Relaxed structures: R32 Ni3Se2(10-11) on I4/mmm SnF4(001)

1 cell of Ni3Se2(10-11) on 1 of SnF4(001), with [01-1-1] along [100]; the film is strained by −2.4% and −3.5% in the plane and +3.1% along its normal. The learned potential PET-MAD placed the film on the substrate, for up to three pairs of terminations. DFT then relaxed up to 6 Å on each side of the interface, with the rest of the substrate held and the rest of the film rigid, and the same atoms of each slab alone.

The interface (20 F, 9 Ni, 6 Se and 5 Sn atoms), relaxed in r2SCAN+rVV10:
40
Lattice="4.0647 0 0 0 4.0647 0 0 0 46.08" pbc="T T F"
F 4.053 0 7.101
F 4.063 2.03 8.964
F 2.028 4.061 8.964
Sn 4.061 4.061 8.979
F 4.061 0.003 10.869
F 2.03 2.034 11.002
F 2.032 0 12.893
F 0 2.032 12.893
Sn 2.032 2.032 12.893
F 0 0 14.796
F 2.032 2.032 14.793
Sn 0 0 16.696
F 2.032 0 16.696
F 0 2.032 16.696
F 0 0 18.596
F 2.032 2.032 18.599
F 2.032 0 20.5
F 0 2.032 20.5
Sn 2.032 2.032 20.5
F 4.053 0.014 22.336
F 2.043 2.041 22.405
Sn 0.007 0.018 24.24
F 2.04 0.011 24.422
F 4.062 2.05 24.424
F 0.01 0.006 26.21
Se 2.075 2.104 27.863
Ni 3.142 0.079 28.051
Ni 0.077 2.108 29.03
Ni 2.121 1.156 30.084
Se 0.096 0.046 30.173
Se 1.993 2.189 32.196
Ni 3.08 0.156 32.259
Ni 4.058 2.175 33.327
Ni 2.038 1.193 34.399
Se 0.015 0.102 34.456
Ni 3.07 0.196 36.544
Se 1.906 2.257 36.495
Ni 3.949 2.232 37.665
Ni 1.873 1.11 38.517
Se 3.91 0.164 38.893

The strained slab of R32 Ni3Se2(10-11) alone (9 Ni and 6 Se atoms), relaxed in r2SCAN+rVV10:
15
Lattice="4.0647 0 0 0 4.0647 0 0 0 25.6" pbc="T T F"
Se 2.09 2.055 7.268
Ni 3.066 0.025 7.59
Ni 0.089 2.097 8.469
Se 0.119 0.05 9.637
Ni 2.126 1.193 9.564
Ni 3.116 0.191 11.729
Se 2.029 2.223 11.672
Ni 0.029 2.206 12.803
Se 0.051 0.133 13.931
Ni 2.074 1.224 13.874
Ni 3.107 0.227 16.019
Se 1.942 2.288 15.97
Ni 3.986 2.263 17.141
Ni 1.91 1.141 17.992
Se 3.946 0.194 18.368
